Relaxed surfaces of Zr3CuCo8 (R-3m)

Miller indices refer to the conventional cell with roughly a = 4.9 Å, c = 23.7 Å. A slab's termination, or an adsorbate's site, needn't be the most stable one. Unless it was free, the lattice is the bulk crystal's, which may come from another functional.

A (0001) slab (32 Co, 4 Cu and 12 Zr atoms), relaxed in r2SCAN:
48
Lattice="4.7921 0 0 0 8.3001 0 0 0 31.1919" pbc="T T F"
Cu 0 8.293 7.586
Zr 2.396 1.387 8.263
Zr 0 5.529 8.334
Co 0 1.417 9.557
Co 1.207 3.463 9.573
Co 3.585 3.463 9.573
Co 2.396 5.53 9.601
Co 1.217 7.601 9.581
Co 3.575 7.601 9.581
Zr 2.396 1.395 11.491
Zr 0 5.526 11.532
Co 0 0.002 11.586
Co 0 2.803 11.621
Co 2.396 4.149 11.63
Co 2.396 6.89 11.641
Co 0 1.38 13.541
Co 1.207 3.464 13.564
Co 3.585 3.464 13.564
Co 2.396 5.52 13.573
Co 1.187 7.615 13.554
Co 3.605 7.615 13.554
Zr 2.396 1.384 14.88
Zr 0 5.532 14.912
Cu 0 2.766 15.596
Cu 2.396 6.916 15.596
Zr 0 0 16.28
Zr 2.396 4.149 16.312
Co 2.396 0.013 17.619
Co 1.207 2.069 17.628
Co 3.585 2.069 17.628
Co 1.187 6.218 17.638
Co 3.605 6.218 17.638
Co 0 4.153 17.651
Co 2.396 1.385 19.562
Co 0 2.73 19.571
Co 0 5.531 19.607
Co 2.396 6.943 19.551
Zr 0 0.008 19.66
Zr 2.396 4.138 19.701
Co 2.396 0.004 21.591
Co 1.207 2.071 21.619
Co 3.585 2.071 21.619
Co 0 4.117 21.634
Co 1.217 6.233 21.611
Co 3.575 6.233 21.611
Zr 0 0.005 22.858
Zr 2.396 4.148 22.928
Cu 0 5.541 23.606

A (11-26) slab (80 Co, 10 Cu and 30 Zr atoms, net moment 1.3 μB), relaxed in r2SCAN:
120
Lattice="8.3001 0 0 -2.7667 18.8158 0 0 0 25.3374" pbc="T T F"
Co 4.206 5.659 7.591
Co 5.469 0.761 7.734
Zr 4.099 11.651 8.17
Zr 1.364 1.936 8.252
Cu 1.349 12.083 8.442
Cu 6.958 2.567 8.506
Co 6.285 9.664 8.468
Co 3.486 0.228 8.603
Co 7.561 0.151 8.612
Co 2.208 4.919 8.559
Co 6.199 4.978 8.566
Co 5.483 7.321 8.623
Co 2.083 9.724 8.612
Co 4.873 14.495 8.572
Co 0.702 14.555 8.594
Co 2.91 7.27 8.66
Co 5.703 16.643 8.688
Co -0.124 16.752 8.687
Zr 4.206 3.129 8.809
Zr 0.054 7.132 8.791
Zr -1.381 12.793 8.763
Zr 2.779 16.733 8.819
Co 0.059 4.33 9.447
Co 4.16 9.179 9.417
Co 2.793 13.818 9.444
Co -1.419 18.503 9.665
Zr -0.001 10.25 10.105
Zr 5.536 0.817 10.319
Co 2.085 8.419 10.525
Co 6.269 8.456 10.534
Cu 5.55 10.877 10.473
Co 4.879 13.214 10.517
Co 2.128 3.722 10.581
Co 6.229 3.709 10.62
Zr 4.243 6.008 10.64
Co 6.986 5.958 10.617
Co 0.659 13.199 10.553
Co 1.435 15.425 10.63
Co 4.174 15.463 10.649
Cu 2.785 1.385 10.659
Co 1.441 5.983 10.652
Zr -1.312 15.512 10.728
Co 0.681 17.812 10.699
Co 4.86 17.828 10.653
Zr 2.758 11.455 10.873
Zr 0.039 2.019 11.012
Co -0.003 7.8 11.57
Co -1.357 12.613 11.566
Co 4.184 3.144 11.675
Co 2.756 17.212 11.702
Zr 4.162 8.969 12.218
Zr -1.384 18.363 12.455
Co 2.747 4.849 12.607
Co 2.083 7.2 12.628
Co 6.231 7.218 12.595
Cu 1.376 9.596 12.588
Co 0.687 11.989 12.604
Co 4.817 11.966 12.606
Co 5.495 14.267 12.587
Cu 6.924 0.167 12.749
Co 2.07 2.545 12.742
Co 6.217 2.563 12.71
Zr 0 4.882 12.669
Co 5.553 4.914 12.73
Zr 2.767 14.29 12.669
Co 0.716 16.613 12.732
Co 4.846 16.59 12.734
Co 0.038 14.313 12.751
Zr -1.383 10.216 12.882
Zr 4.138 0.795 13.119
Co 2.777 11.368 13.635
Co 4.116 6.619 13.662
Co 0.003 1.964 13.767
Co -1.409 15.966 13.771
Zr -0.039 7.745 14.326
Zr 2.776 17.125 14.464
Co 4.852 10.768 14.638
Zr -1.455 13.068 14.609
Co 1.315 3.806 14.72
Zr 4.057 3.756 14.697
Co 6.859 3.781 14.686
Co 2.071 6.054 14.718
Cu 5.515 8.379 14.678
Co 0.674 10.751 14.685
Co 1.36 13.117 14.688
Co 4.099 13.154 14.707
Co 2.031 1.308 14.803
Co 6.215 1.345 14.813
Co 6.172 6.042 14.756
Co 0.655 15.365 14.82
Co 4.875 15.38 14.785
Cu -0.017 17.702 14.864
Zr 2.764 8.947 15.018
Zr 5.534 18.329 15.232
Co -1.348 10.076 15.673
Co 4.14 0.584 15.92
Co -0.059 5.434 15.89
Co 2.741 14.762 15.893
Zr -0.054 2.632 16.546
Zr 4.094 6.634 16.528
Zr 2.755 11.846 16.518
Co -0.169 11.936 16.649
Zr -1.386 15.787 16.574
Co 6.217 0.039 16.725
Co 2.817 2.443 16.714
Co 5.39 2.494 16.678
Co 4.814 9.536 16.735
Co 0.739 9.612 16.725
Co 5.657 11.828 16.65
Co 4.831 14.025 16.743
Co 2.101 4.786 16.771
Co 6.092 4.845 16.778
Cu 1.342 7.197 16.831
Co 0.661 14.085 16.766
Co 2.015 0.099 16.869
Cu 4.184 16.496 16.896
Zr 6.936 7.828 17.085
Zr 1.434 16.928 17.167
Co 2.831 9.003 17.604
Co 4.094 4.104 17.746

A (02-21) slab (48 Co, 6 Cu and 18 Zr atoms, net moment 0.2 μB), relaxed in r2SCAN with the first 26 atoms held:
72
Lattice="4.7921 0 0 -2.396 16.2509 0 0 0 27.0665" pbc="T T F"
Co 2.396 7.785 11.297
Cu 2.396 11.747 11.635
Co 2.396 15.708 11.973
Zr 0 4.277 12.385
Co 2.396 5.608 12.477
Co -1.179 13.731 12.509
Co 1.179 13.731 12.509
Zr 0 7.596 12.669
Co 1.179 1.46 12.828
Co 3.613 1.46 12.828
Co 2.396 9.583 12.86
Zr 0 10.915 12.952
Co 0 15.734 13.364
Cu 2.396 3.445 13.702
Co 2.396 7.406 14.041
Zr 2.396 12.225 14.453
Co 0 13.557 14.545
Co 1.179 5.429 14.577
Co 3.613 5.429 14.577
Zr 2.396 15.544 14.736
Co 2.396 1.281 14.928
Co -1.217 9.409 14.896
Co 1.217 9.409 14.896
Zr 0 2.612 15.02
Co 0 7.432 15.432
Cu 0 11.393 15.77
Cu 0 12.037 7.544
Co 0 16.111 8.144
Zr 2.396 4.633 8.3
Co 0 6.167 8.427
Co -1.197 14.019 8.365
Co 1.197 14.019 8.365
Co 1.225 1.861 8.706
Co 3.567 1.861 8.706
Co 0 9.873 8.703
Zr 2.396 11.287 8.712
Zr 2.396 7.944 8.801
Co 2.396 16.023 9.188
Cu 0 3.833 9.438
Co 0 7.847 10.085
Zr 0 12.526 10.283
Co 1.231 5.772 10.399
Co 3.561 5.772 10.399
Co 2.396 13.901 10.396
Co -1.204 9.807 10.722
Co 1.204 9.807 10.722
Zr 0 15.856 10.678
Co 0 1.635 10.776
Zr 2.396 2.971 10.875
Co 0 15.404 16.035
Zr 2.396 3.919 16.528
Co 0 5.255 16.623
Zr 2.396 7.284 16.741
Co -1.176 13.336 16.695
Co 1.176 13.336 16.695
Co 1.23 1.131 17.012
Co 3.562 1.131 17.012
Co 0 9.25 16.995
Zr 2.396 10.642 17.102
Co 2.396 15.285 17.314
Cu 0 3.069 17.978
Co 0 7.131 18.225
Zr 0 11.832 18.638
Zr 0 15.216 18.561
Co 1.221 5.048 18.702
Co 3.571 5.048 18.702
Co 2.396 13.297 18.692
Co 0 0.721 18.976
Co -1.222 9.109 18.99
Co 1.222 9.109 18.99
Zr 2.396 2.276 19.105
Co 2.396 7.024 19.296

A (20-25) slab (48 Co, 6 Cu and 18 Zr atoms, net moment 0.9 μB), relaxed in r2SCAN with the first 27 atoms held:
72
Lattice="4.7921 0 0 -2.396 17.6074 0 0 0 25.8496" pbc="T T F"
Zr 0 12.879 10.717
Co 0 4.414 11.325
Zr 2.396 7.954 11.316
Co 1.179 2.244 11.511
Co 3.613 2.244 11.511
Co 2.396 11.035 11.481
Cu 2.396 0.081 11.671
Co -1.217 15.526 11.831
Co 1.217 15.526 11.831
Co 0 6.735 11.86
Zr 0 9.816 12.025
Co 2.396 13.357 12.017
Zr 2.396 4.891 12.625
Co 0 14.032 13.233
Zr 2.396 17.573 13.225
Co 0 3.046 13.39
Co -1.179 11.863 13.419
Co 1.179 11.863 13.419
Cu 2.396 9.7 13.579
Co 1.179 7.538 13.739
Co 3.613 7.538 13.739
Co 0 16.354 13.769
Zr 2.396 1.828 13.934
Co 0 5.368 13.925
Zr 2.396 14.51 14.533
Co 2.396 6.044 15.141
Zr 0 9.584 15.133
Zr 0 6.231 7.55
Co 2.396 2.854 7.701
Co 0 9.15 7.656
Co 1.217 0.599 7.798
Co 3.575 0.599 7.798
Cu 2.396 16.031 7.774
Co 2.396 5.121 8.083
Co -1.161 13.844 8.121
Co 1.161 13.844 8.121
Zr 2.396 8.225 8.189
Co 0 11.73 8.295
Zr 0 3.255 8.95
Zr 0 15.966 9.186
Co 2.396 12.27 9.359
Co 2.396 1.461 9.595
Co -1.198 10.191 9.598
Co 1.198 10.191 9.598
Cu 0 8.039 9.777
Co 1.211 5.924 9.914
Co 3.582 5.924 9.914
Co 2.396 14.718 9.937
Zr 0 0.117 10.122
Co 2.396 3.823 10.225
Co 1.214 3.889 15.345
Co 3.578 3.889 15.345
Co 0 12.64 15.33
Cu 0 1.766 15.518
Co 2.396 8.347 15.679
Co 0 14.973 15.701
Co -1.179 17.227 15.665
Co 1.179 17.227 15.665
Zr 2.396 11.44 16.066
Zr 0 6.573 16.369
Co 2.396 15.615 16.914
Zr 2.396 1.699 17.072
Co 2.396 4.718 17.2
Co -1.216 13.558 17.223
Co 1.216 13.558 17.223
Co -1.218 9.206 17.483
Co 1.218 9.206 17.483
Cu 0 11.369 17.475
Co 0 0.458 17.593
Co 2.396 6.979 17.617
Zr 0 3.655 17.714
Zr 0 16.151 17.913

A (0001) slab (16 Co, 2 Cu and 6 Zr atoms, net moment 0.6 μB), relaxed in r2SCAN with the first 9 atoms held:
24
Lattice="4.7921 0 0 -2.396 4.15 0 0 0 30.475" pbc="T T F"
Co 0 1.362 13.545
Co -1.217 3.469 13.545
Co 1.217 3.469 13.545
Zr 2.396 1.383 14.879
Cu 0 2.767 15.596
Zr 0 0 16.313
Co 2.396 0.021 17.647
Co 1.217 2.064 17.647
Co 3.576 2.064 17.647
Cu 0 0 7.574
Zr 2.396 1.383 8.23
Co 0 1.4 9.565
Co -1.184 3.45 9.565
Co 1.184 3.45 9.565
Zr 2.396 1.383 11.496
Co 0 0 11.581
Co 0 2.767 11.619
Co 2.396 1.383 19.59
Co 0 2.767 19.575
Zr 0 0 19.702
Co -1.197 2.076 21.641
Co 1.197 2.076 21.641
Co 0 4.149 21.641
Zr 0 0 22.866

A (11-26) slab (80 Co, 10 Cu and 30 Zr atoms), relaxed in r2SCAN:
120
Lattice="8.3001 0 0 -2.7667 18.8158 0 0 0 25.3374" pbc="T T F"
Co 4.069 6.602 7.644
Co -1.465 16.009 7.644
Zr -0.012 7.655 8.198
Zr 2.755 17.063 8.198
Cu 5.563 8.389 8.445
Cu 0.03 17.797 8.445
Co 2.126 5.997 8.548
Co 4.893 15.404 8.548
Co 6.263 1.369 8.572
Co 2.113 1.452 8.607
Co 6.158 5.958 8.574
Co 0.73 10.777 8.572
Co 4.879 10.86 8.607
Co 0.625 15.366 8.574
Co 7.097 3.538 8.677
Co 1.289 3.659 8.667
Co 1.563 12.946 8.677
Co 4.056 13.067 8.667
Zr 4.177 3.659 8.806
Zr 2.789 9.026 8.767
Zr -1.357 13.067 8.806
Zr 5.556 18.434 8.767
Co 4.205 0.695 9.462
Co -1.329 10.103 9.462
Co -0.036 5.434 9.597
Co 2.731 14.842 9.597
Zr 4.152 6.63 10.215
Zr -1.381 16.038 10.215
Co 6.289 0.101 10.526
Co 0.755 9.509 10.526
Co 2.062 0.099 10.574
Co 2.857 2.331 10.627
Co 5.592 2.37 10.635
Co 2.083 4.756 10.629
Co 6.238 4.755 10.581
Cu 1.403 7.165 10.575
Co 4.829 9.507 10.574
Co 5.624 11.738 10.627
Co 0.059 11.778 10.635
Co 0.704 14.163 10.581
Co 4.85 14.164 10.629
Cu 4.17 16.573 10.575
Zr 0.1 2.397 10.695
Zr 2.866 11.805 10.695
Zr 6.955 7.781 10.945
Zr 1.422 17.189 10.945
Co 4.141 4.154 11.628
Co 2.802 8.932 11.603
Co -1.392 13.562 11.628
Co 5.569 18.34 11.603
Zr 0.003 5.297 12.342
Zr 2.77 14.704 12.342
Co 6.886 1.212 12.59
Co 1.353 10.62 12.59
Co 1.414 1.229 12.748
Zr 4.15 1.22 12.669
Co 2.085 3.543 12.67
Co 6.221 3.526 12.676
Cu 5.533 5.924 12.669
Co 0.681 8.306 12.667
Co 4.846 8.323 12.661
Zr -1.383 10.628 12.669
Co 4.181 10.637 12.748
Co 0.687 12.934 12.676
Co 4.852 12.951 12.67
Cu 0 15.332 12.669
Co -0.687 17.731 12.661
Co 3.448 17.714 12.667
Zr 2.763 6.552 12.995
Zr 5.53 15.96 12.995
Co -0.036 2.917 13.734
Co 6.926 7.695 13.709
Co 2.731 12.325 13.734
Co 1.392 17.103 13.709
Zr 4.112 4.067 14.393
Zr -1.422 13.475 14.393
Zr 8.201 0.044 14.643
Zr 2.667 9.452 14.643
Co 2.708 0.071 14.703
Co 5.443 0.11 14.71
Co 0.684 7.093 14.708
Co -0.091 9.518 14.71
Co 5.474 9.479 14.703
Co 3.45 16.501 14.708
Co 2.011 2.34 14.812
Co 6.238 2.342 14.764
Cu 1.363 4.684 14.762
Co 4.829 7.094 14.756
Co 0.704 11.749 14.764
Co 4.778 11.748 14.812
Cu 4.13 14.092 14.762
Co -0.704 16.502 14.756
Zr 6.915 5.219 15.122
Zr 1.381 14.627 15.122
Co 2.802 6.414 15.74
Co 5.569 15.822 15.74
Co 4.095 1.746 15.875
Co -1.438 11.154 15.875
Zr 6.89 8.19 16.531
Zr 1.357 17.598 16.531
Zr -0.022 2.823 16.57
Zr 2.744 12.231 16.57
Co 6.187 0.989 16.731
Co 1.477 8.19 16.67
Co 3.97 8.311 16.66
Co 0.654 10.397 16.731
Co 4.244 17.598 16.67
Co -1.563 17.718 16.66
Co 2.037 1.072 16.765
Co 0.64 5.852 16.789
Co 4.908 5.891 16.763
Co 4.804 10.48 16.765
Co -0.625 15.299 16.763
Co 3.407 15.26 16.789
Cu 5.504 3.46 16.892
Cu -0.03 12.868 16.892
Zr 2.778 4.194 17.14
Zr 5.545 13.602 17.14
Co 6.998 5.247 17.693
Co 1.465 14.655 17.693

A (11-26) slab (80 Co, 10 Cu and 30 Zr atoms), relaxed in r2SCAN with the first 46 atoms held:
120
Lattice="8.3001 0 0 -2.7667 18.8158 0 0 0 24.6577" pbc="T T F"
Co 2.064 0.103 10.637
Co 6.214 0.122 10.605
Zr 0 2.441 10.607
Co 2.767 2.379 10.57
Co 5.533 2.503 10.643
Co 2.086 4.76 10.609
Co 6.236 4.779 10.577
Cu 1.383 7.145 10.607
Co 0.681 9.53 10.605
Co 4.831 9.511 10.637
Zr 2.767 11.849 10.607
Co 5.533 11.787 10.57
Co 0 11.911 10.643
Co 0.702 14.187 10.577
Co 4.852 14.168 10.609
Cu 4.15 16.553 10.607
Zr 6.917 7.762 10.972
Zr 1.383 17.17 10.972
Co 4.129 4.159 11.624
Co -1.405 13.567 11.624
Co 2.788 8.91 11.652
Co 5.555 18.318 11.652
Zr 0 5.307 12.304
Zr 2.767 14.715 12.304
Co 6.917 1.158 12.632
Co 2.086 3.558 12.639
Co 1.383 10.566 12.632
Co 4.852 12.966 12.639
Zr 4.15 1.22 12.669
Co 1.383 1.282 12.705
Co 6.236 3.539 12.671
Cu 5.533 5.924 12.669
Co 0.681 8.29 12.699
Co 4.831 8.309 12.667
Zr -1.383 10.628 12.669
Co 4.15 10.69 12.705
Co 0.702 12.947 12.671
Cu 0 15.332 12.669
Co -0.702 17.717 12.667
Co 3.448 17.698 12.699
Zr 2.767 6.541 13.034
Zr 5.533 15.949 13.034
Co -0.021 2.939 13.686
Co 6.938 7.69 13.714
Co 2.745 12.347 13.686
Co 1.405 17.098 13.714
Co 0.011 2.047 7.571
Co 2.778 11.455 7.571
Co 4.077 6.588 7.671
Co -1.456 15.996 7.671
Zr -0.05 7.788 8.211
Zr 2.717 17.196 8.211
Co 2.075 6.051 8.525
Cu 5.541 8.397 8.489
Co 4.842 15.459 8.525
Cu 0.008 17.805 8.489
Co 6.348 1.298 8.597
Co 2.002 1.385 8.577
Co 1.278 3.746 8.611
Co 6.994 3.67 8.614
Co 6.175 5.996 8.573
Co 0.815 10.705 8.597
Co 4.769 10.792 8.577
Co 1.461 13.078 8.614
Co 4.045 13.154 8.611
Co 0.642 15.403 8.573
Zr 4.142 3.627 8.759
Zr 2.785 8.935 8.82
Zr -1.391 13.035 8.759
Zr 5.552 18.343 8.82
Co 4.181 0.743 9.465
Co -1.352 10.151 9.465
Co -0.04 5.476 9.567
Co 2.727 14.884 9.567
Zr 4.135 6.581 10.238
Zr -1.398 15.989 10.238
Zr 4.166 4.073 14.393
Zr -1.367 13.48 14.393
Zr 8.276 0.044 14.616
Co 2.802 0.085 14.646
Zr 2.743 9.452 14.616
Co 5.569 9.493 14.646
Co 5.504 0.112 14.689
Co 6.266 2.343 14.74
Co -0.03 9.52 14.689
Co 0.733 11.751 14.74
Co 2.054 2.326 14.767
Cu 1.379 4.66 14.772
Co 0.689 7.075 14.769
Co 4.833 7.11 14.776
Co 4.821 11.734 14.767
Cu 4.146 14.068 14.772
Co -0.7 16.518 14.776
Co 3.456 16.483 14.769
Zr 6.945 5.265 15.125
Zr 1.411 14.673 15.125
Co 4.138 1.739 15.861
Co 2.782 6.314 15.884
Co -1.396 11.146 15.861
Co 5.549 15.722 15.884
Zr 0.009 2.768 16.52
Zr 6.885 8.307 16.502
Zr 2.776 12.176 16.52
Zr 1.351 17.714 16.502
Co 1.48 8.236 16.644
Co 4.246 17.644 16.644
Co 6.239 1.016 16.724
Co 2.044 1.05 16.734
Co 4.872 5.81 16.661
Co 3.986 8.306 16.652
Co 0.705 10.423 16.724
Co 4.811 10.458 16.734
Co -0.662 15.218 16.661
Co -1.547 17.714 16.652
Cu 5.581 3.47 16.845
Co 0.63 5.84 16.806
Cu 0.048 12.878 16.845
Co 3.396 15.248 16.806
Zr 2.82 3.89 17.104
Zr 5.587 13.298 17.104

A (01-15) slab (64 Co, 8 Cu and 24 Zr atoms), relaxed in r2SCAN:
96
Lattice="4.7921 0 0 0 21.2966 0 0 0 27.6212" pbc="T T F"
Co 1.222 18.522 7.908
Co 3.57 18.522 7.908
Zr 0 21.107 7.924
Co 1.158 7.799 7.962
Co 3.634 7.799 7.962
Zr 0 5.395 8.415
Zr 2.396 16.187 8.361
Co 0 9.75 8.704
Co 2.396 20.433 8.746
Co 2.396 1.517 8.767
Cu 0 14.672 8.944
Cu 2.396 3.923 8.977
Co 0 12.259 9.009
Co 2.396 6.408 9.317
Co 0 17.104 9.315
Co 2.396 8.984 9.558
Zr 2.396 13.262 9.64
Zr 0 2.553 9.694
Co 0 19.448 9.805
Co 1.199 0.239 10.438
Co 3.593 0.239 10.438
Co 1.204 10.867 10.399
Co 3.588 10.867 10.399
Zr 0 7.894 10.589
Zr 2.396 18.525 10.706
Co 1.172 5.095 10.873
Co 3.62 5.095 10.873
Co 1.223 15.742 10.854
Co 3.569 15.742 10.854
Zr 2.396 2.774 11.627
Zr 0 13.394 11.568
Co 2.396 7.031 11.687
Co 0 17.609 11.778
Co 2.396 9.461 11.991
Co 0 20.123 12.03
Cu 2.396 11.966 12.234
Cu 0 1.324 12.268
Co 0 3.798 12.494
Co 2.396 14.41 12.468
Co 0 6.177 12.81
Zr 0 10.496 12.84
Co 2.396 16.78 12.768
Zr 2.396 21.171 12.816
Co 1.214 8.103 13.531
Co 3.578 8.103 13.531
Co 1.193 18.73 13.526
Co 3.599 18.73 13.526
Zr 2.396 5.285 13.819
Zr 0 15.877 13.802
Co 1.203 2.431 14.096
Co 3.589 2.431 14.096
Co 1.182 13.059 14.09
Co 3.61 13.059 14.09
Zr 2.396 10.666 14.781
Co 2.396 14.985 14.811
Zr 0 21.287 14.805
Co 0 4.382 14.853
Co 2.396 17.363 15.127
Co 0 6.752 15.153
Cu 0 9.195 15.388
Cu 2.396 19.838 15.353
Co 2.396 1.038 15.591
Co 0 11.701 15.63
Co 2.396 3.553 15.842
Co 0 14.13 15.934
Zr 0 18.388 15.994
Zr 2.396 7.768 16.053
Co 1.224 16.067 16.749
Co 3.568 16.067 16.749
Co 1.173 5.42 16.767
Co 3.619 5.42 16.767
Zr 0 2.637 16.915
Zr 2.396 13.268 17.033
Co 1.192 10.295 17.222
Co 3.6 10.295 17.222
Co 1.197 20.923 17.183
Co 3.595 20.923 17.183
Co 2.396 1.713 17.816
Zr 2.396 18.608 17.927
Zr 0 7.9 17.982
Co 0 12.178 18.063
Co 2.396 4.058 18.306
Co 0 14.754 18.304
Co 2.396 8.903 18.612
Cu 0 17.239 18.644
Cu 2.396 6.49 18.677
Co 0 0.729 18.874
Co 2.396 11.412 18.918
Co 0 19.645 18.854
Zr 2.396 15.766 19.207
Zr 0 4.975 19.26
Zr 2.396 0.055 19.697
Co 1.174 2.64 19.713
Co 3.618 2.64 19.713
Co 1.238 13.362 19.659
Co 3.554 13.362 19.659

A (11-20) slab (80 Co, 10 Cu and 30 Zr atoms), relaxed in r2SCAN with the first 48 atoms held:
120
Lattice="8.3001 0 0 -2.7667 16.1919 0 0 0 25.8007" pbc="T T F"
Co 2.086 1.997 11.075
Co 6.236 1.997 11.113
Co 0.681 6.099 11.075
Co 4.831 6.099 11.113
Co 0.702 10.093 11.113
Co 4.852 10.093 11.075
Co -0.702 14.195 11.113
Co 3.448 14.195 11.075
Zr 4.15 0 12.292
Co 1.383 0.072 12.292
Co -0.021 1.997 12.292
Zr 4.15 3.331 12.292
Cu 1.383 4.048 12.292
Zr 6.917 4.765 12.292
Co 2.788 6.099 12.292
Co 1.383 8.024 12.292
Zr -1.383 8.096 12.292
Co 4.15 8.168 12.292
Co 2.745 10.093 12.292
Zr -1.383 11.427 12.292
Cu 4.15 12.144 12.292
Zr 1.383 12.861 12.292
Co 5.555 14.195 12.292
Co 4.15 16.12 12.292
Co 2.086 1.997 13.509
Co 6.236 1.997 13.472
Co 0.681 6.099 13.509
Co 4.831 6.099 13.472
Co 0.702 10.093 13.472
Co 4.852 10.093 13.509
Co -0.702 14.195 13.472
Co 3.448 14.195 13.509
Zr 0 0 14.688
Co 5.533 0.072 14.688
Co 4.129 1.997 14.688
Zr 0 3.331 14.688
Cu 5.533 4.048 14.688
Zr 2.767 4.765 14.688
Co 6.938 6.099 14.688
Co 5.533 8.024 14.688
Zr 2.767 8.096 14.688
Co 0 8.168 14.688
Co -1.405 10.093 14.688
Zr 2.767 11.427 14.688
Cu 0 12.144 14.688
Zr 5.533 12.861 14.688
Co 1.405 14.195 14.688
Co 0 16.12 14.688
Cu 1.383 4.048 7.537
Cu 4.15 12.144 7.537
Co 1.359 0.005 7.601
Zr 4.091 3.305 7.553
Zr 6.975 4.791 7.553
Co 1.407 8.091 7.601
Co 4.126 8.101 7.601
Zr -1.442 11.401 7.553
Zr 1.442 12.887 7.553
Co 4.174 16.187 7.601
Co -0.009 2.022 7.666
Co 2.776 6.074 7.666
Co 2.757 10.118 7.666
Co 5.543 14.17 7.666
Zr 4.15 0 7.9
Zr -1.383 8.096 7.9
Co 2.145 1.997 8.615
Co 6.173 2.038 8.565
Co 0.622 6.099 8.615
Co 4.894 6.058 8.565
Co 0.64 10.134 8.565
Co 4.912 10.093 8.615
Co -0.64 14.154 8.565
Co 3.389 14.195 8.615
Zr 0 0 9.878
Co 4.144 2.014 9.913
Zr -0.012 3.336 9.886
Cu 5.533 4.048 9.857
Zr 2.779 4.76 9.886
Co 6.923 6.082 9.913
Zr 2.767 8.096 9.878
Co -1.389 10.11 9.913
Zr 2.755 11.432 9.886
Cu 0 12.144 9.857
Zr 5.545 12.856 9.886
Co 1.389 14.178 9.913
Co 5.568 0.032 10.032
Co 0.034 8.128 10.032
Co 5.499 8.064 10.032
Co -0.034 16.16 10.032
Co 2.098 2.01 15.905
Co 6.182 2.021 15.939
Co 0.668 6.086 15.905
Co 4.885 6.075 15.939
Co 0.649 10.117 15.939
Co 4.865 10.106 15.905
Co -0.649 14.171 15.939
Co 3.435 14.182 15.905
Zr 4.15 0 16.911
Zr -1.383 8.096 16.911
Co 7.036 0.021 17.01
Co 1.503 8.117 17.01
Co 4.031 8.075 17.01
Co -1.503 16.171 17.01
Co -0.018 2.033 17.105
Zr 4.099 3.4 17.14
Zr 6.968 4.696 17.14
Co 2.785 6.063 17.105
Co 2.749 10.129 17.105
Zr -1.435 11.496 17.14
Zr 1.435 12.792 17.14
Co 5.552 14.159 17.105
Cu 1.383 4.048 17.211
Cu 4.15 12.144 17.211
Co 2.124 1.825 18.186
Co 6.178 2.002 18.2
Co 4.889 6.094 18.2
Co 0.643 6.271 18.186
Co 4.891 9.921 18.186
Co 0.644 10.098 18.2
Co -0.644 14.19 18.2
Co 3.409 14.367 18.186

A (01-18) slab (80 Co, 10 Cu and 30 Zr atoms), relaxed in r2SCAN:
120
Lattice="4.7921 0 0 0 27.424 0 0 0 26.4536" pbc="T T F"
Co 0 4.207 7.677
Co 0 17.919 7.677
Co 2.396 0.708 7.79
Co 2.396 14.42 7.79
Zr 2.396 8.181 7.995
Zr 2.396 21.893 7.995
Co 1.22 10.659 8.069
Co 3.573 10.659 8.069
Co 1.22 24.371 8.069
Co 3.573 24.371 8.069
Cu 0 6.592 8.176
Cu 0 20.304 8.176
Zr 2.396 4.985 8.528
Zr 2.396 18.697 8.528
Co 1.165 2.506 8.746
Co 3.627 2.506 8.746
Zr 0 13.431 8.669
Co 1.165 16.218 8.746
Co 3.627 16.218 8.746
Zr 0 27.143 8.669
Co 2.396 12.42 9.035
Co 2.396 26.132 9.035
Co 0 8.902 9.055
Co 0 22.614 9.055
Co 2.396 0.9 10.084
Co 0 11.088 10.064
Co 2.396 14.612 10.084
Co 0 24.8 10.064
Co 1.221 7.241 10.285
Co 3.571 7.241 10.285
Co 1.221 20.953 10.285
Co 3.571 20.953 10.285
Zr 0 4.82 10.406
Zr 0 18.532 10.406
Zr 2.396 10.027 10.729
Zr 2.396 23.739 10.729
Cu 2.396 3.269 10.78
Cu 2.396 16.981 10.78
Zr 0 1.779 11.135
Zr 0 15.491 11.135
Co 1.212 12.899 11.192
Co 3.58 12.899 11.192
Co 1.212 26.611 11.192
Co 3.58 26.611 11.192
Co 2.396 5.595 11.562
Co 0 8.863 11.568
Co 2.396 19.307 11.562
Co 0 22.575 11.568
Co 2.396 7.815 12.436
Co 0 11.172 12.423
Co 2.396 21.527 12.436
Co 0 24.884 12.423
Co 1.18 3.917 12.839
Co 3.612 3.917 12.839
Co 1.18 17.629 12.839
Co 3.612 17.629 12.839
Zr 2.396 1.399 13.021
Zr 2.396 15.111 13.021
Zr 0 6.699 13.227
Cu 0 13.555 13.227
Zr 0 20.411 13.227
Cu 0 27.267 13.227
Zr 2.396 11.999 13.433
Zr 2.396 25.711 13.433
Co 1.18 9.481 13.615
Co 3.612 9.481 13.615
Co 1.18 23.193 13.615
Co 3.612 23.193 13.615
Co 0 2.226 14.03
Co 2.396 5.583 14.018
Co 0 15.938 14.03
Co 2.396 19.295 14.018
Co 0 4.535 14.885
Co 2.396 7.803 14.891
Co 0 18.247 14.885
Co 2.396 21.515 14.891
Co 1.212 0.499 15.262
Co 3.58 0.499 15.262
Zr 0 11.619 15.318
Co 1.212 14.211 15.262
Co 3.58 14.211 15.262
Zr 0 25.331 15.318
Zr 2.396 3.37 15.725
Cu 2.396 10.129 15.674
Zr 2.396 17.082 15.725
Cu 2.396 23.841 15.674
Zr 0 8.578 16.048
Zr 0 22.29 16.048
Co 1.221 6.156 16.169
Co 3.571 6.156 16.169
Co 1.221 19.868 16.169
Co 3.571 19.868 16.169
Co 0 2.309 16.39
Co 2.396 12.497 16.37
Co 0 16.021 16.39
Co 2.396 26.209 16.37
Co 2.396 0.978 17.419
Co 0 4.496 17.399
Co 2.396 14.69 17.419
Co 0 18.208 17.399
Co 1.165 10.891 17.707
Co 3.627 10.891 17.707
Co 1.165 24.603 17.707
Co 3.627 24.603 17.707
Zr 0 13.678 17.785
Zr 0 27.39 17.785
Zr 2.396 8.413 17.926
Zr 2.396 22.125 17.926
Cu 0 6.805 18.278
Cu 0 20.517 18.278
Co 1.22 2.739 18.384
Co 3.573 2.739 18.384
Co 1.22 16.45 18.384
Co 3.573 16.45 18.384
Zr 2.396 5.217 18.459
Zr 2.396 18.929 18.459
Co 2.396 12.69 18.663
Co 2.396 26.402 18.663
Co 0 9.191 18.776
Co 0 22.903 18.776
